Relaxed structures from a DFT study of Zn on Si's site in Si2N2O (Cmc21)

They can include metastable forms and reference structures, such as a clean host or a free molecule. Learned potentials proposed many of the starting structures, and made any amorphous part.

A periodic cell (N64O32Si63Zn, charge -2), relaxed in HSE06:
160
Lattice="4.4423 8.2515 -9.7118 -4.4423 -8.2515 -9.7118 -13.327 -2.7505 0" pbc="T T T"
N -1.964 -0.674 -18.673
Si -11.762 -3.569 -16.994
Si -10.446 -0.82 -16.998
Si -7.311 -0.835 -17
Si -1.586 -0.817 -17.002
O -13.338 -3.887 -16.77
O -8.886 -1.165 -16.738
N -11.398 -2.047 -16.261
N -6.39 -2.087 -16.24
N -2.493 -2.072 -16.245
N -6.913 0.646 -16.213
N -1.964 0.684 -16.25
Si -10.479 -4.68 -14.559
Si -7.329 -4.669 -14.564
Si -11.774 -1.909 -14.585
Si -6.015 -1.931 -14.568
Si -2.863 -1.923 -14.573
Si -10.439 0.826 -14.563
Si -7.297 0.813 -14.563
Si -1.585 0.837 -14.583
O -8.899 -4.338 -14.356
O -0.019 1.189 -14.354
O -4.438 -1.62 -14.334
O -8.87 1.133 -14.302
N -10.795 -6.234 -13.882
N -11.427 -3.417 -13.87
N -6.397 -3.432 -13.808
N -2.475 -3.425 -13.814
N -10.84 -0.675 -13.818
N -6.921 -0.69 -13.796
N -1.952 -0.672 -13.822
N -6.396 2.073 -13.807
N -2.514 2.07 -13.819
Si -10.452 -6.319 -12.172
Si -11.729 -3.584 -12.163
Si -7.326 -6.319 -12.124
Si -6.013 -3.587 -12.135
Si -2.856 -3.574 -12.141
Si -10.467 -0.838 -12.137
Si -7.307 -0.842 -12.129
Si -1.56 -0.82 -12.15
Si -6.03 1.926 -12.141
Si -2.885 1.919 -12.149
Si -1.573 4.663 -12.148
Si 1.58 4.674 -12.145
O -8.878 -6.71 -11.938
O -13.325 -3.857 -11.923
O -4.43 -3.887 -11.924
O -8.883 -1.143 -11.913
O -4.458 1.621 -11.898
O 0.004 4.35 -11.921
N -10.771 -4.803 -11.608
N -15.28 -7.574 -11.379
N -11.375 -7.584 -11.402
N -6.917 -4.824 -11.368
N -11.403 -2.053 -11.396
N -6.362 -2.071 -11.377
N -2.459 -2.076 -11.383
N -10.818 0.691 -11.39
N -6.933 0.673 -11.381
N -1.993 0.667 -11.387
N -6.411 3.426 -11.376
N -2.493 3.419 -11.386
N 1.94 6.186 -11.387
Si -16.196 -10.171 -9.707
Si -14.885 -7.417 -9.712
Si -11.721 -7.439 -9.705
Si -6.021 -7.411 -9.708
Zn -10.385 -4.604 -9.727
Si -7.253 -4.604 -9.667
Si -11.82 -1.905 -9.71
Si -5.93 -1.92 -9.713
Si -2.815 -1.894 -9.71
Si -10.454 0.823 -9.712
Si -7.303 0.808 -9.709
Si -1.573 0.859 -9.726
Si -6.024 3.575 -9.709
Si -2.882 3.566 -9.715
Si -1.592 6.305 -9.716
Si 1.561 6.332 -9.714
O -0.05 1.358 -9.582
O -13.32 -7.129 -9.495
O -4.441 -7.115 -9.469
O -4.373 -1.485 -9.507
O -8.874 1.131 -9.469
O -4.452 3.912 -9.489
O -0.015 6.627 -9.475
O -8.649 -4.06 -9.249
N -11.442 -9.007 -8.973
N -15.279 -8.923 -8.954
N -6.919 -6.17 -8.953
N -6.126 -3.455 -8.977
N -2.486 -3.416 -8.95
N -10.854 -0.66 -8.957
N -6.909 -0.704 -8.967
N -6.389 2.064 -8.957
N -2.555 2.053 -8.957
N -6.938 4.822 -8.955
N -1.937 4.786 -8.961
N 1.96 4.831 -8.959
N -10.782 -6.341 -8.919
N -11.623 -3.335 -8.908
N -1.866 -0.665 -8.949
Si -10.462 -6.335 -7.307
Si -7.329 -6.305 -7.294
Si -11.796 -3.559 -7.286
Si -5.943 -3.585 -7.284
Si -2.84 -3.565 -7.271
Si -7.314 -0.855 -7.304
Si -10.467 -0.847 -7.296
Si -1.551 -0.807 -7.258
Si -6.034 1.922 -7.278
Si -2.895 1.925 -7.279
Si -1.57 4.661 -7.286
Si 1.581 4.667 -7.289
O -8.886 -1.154 -7.064
O -8.879 -6.604 -6.958
O -4.463 1.607 -7.024
O 0.006 4.348 -7.048
O -13.351 -3.876 -6.864
O -4.387 -3.908 -6.942
N -6.955 0.66 -6.557
N -15.229 -7.555 -6.531
N -10.875 -4.827 -6.531
N -6.89 -4.815 -6.532
N -11.371 -2.06 -6.49
N -6.373 -2.08 -6.539
N -2.504 -2.047 -6.531
N -10.826 0.677 -6.53
N -1.965 0.698 -6.518
N -6.407 3.433 -6.536
N -2.5 3.429 -6.527
Si -10.472 -4.676 -4.882
Si -7.32 -4.674 -4.877
Si -6.019 -1.938 -4.862
Si -2.872 -1.918 -4.857
Si -10.452 0.822 -4.86
Si -7.307 0.803 -4.88
Si -11.757 -1.922 -4.842
Si -1.58 0.842 -4.846
O -8.892 -4.353 -4.643
O -4.447 -1.619 -4.609
O -8.879 1.129 -4.626
O -0.006 1.147 -4.593
N -11.372 -3.429 -4.087
N -6.396 -3.443 -4.105
N -2.477 -3.422 -4.103
N -10.845 -0.67 -4.085
N -6.951 -0.706 -4.116
N -1.964 -0.669 -4.095
N -2.496 2.085 -4.091
Si -11.76 -3.577 -2.426
Si -10.455 -0.827 -2.422
Si -7.31 -0.826 -2.432
Si -1.581 -0.816 -2.425
O -13.335 -3.895 -2.192
O -8.887 -1.162 -2.198
N -11.379 -2.071 -1.666
N -6.397 -2.089 -1.681
N -1.941 0.687 -1.669
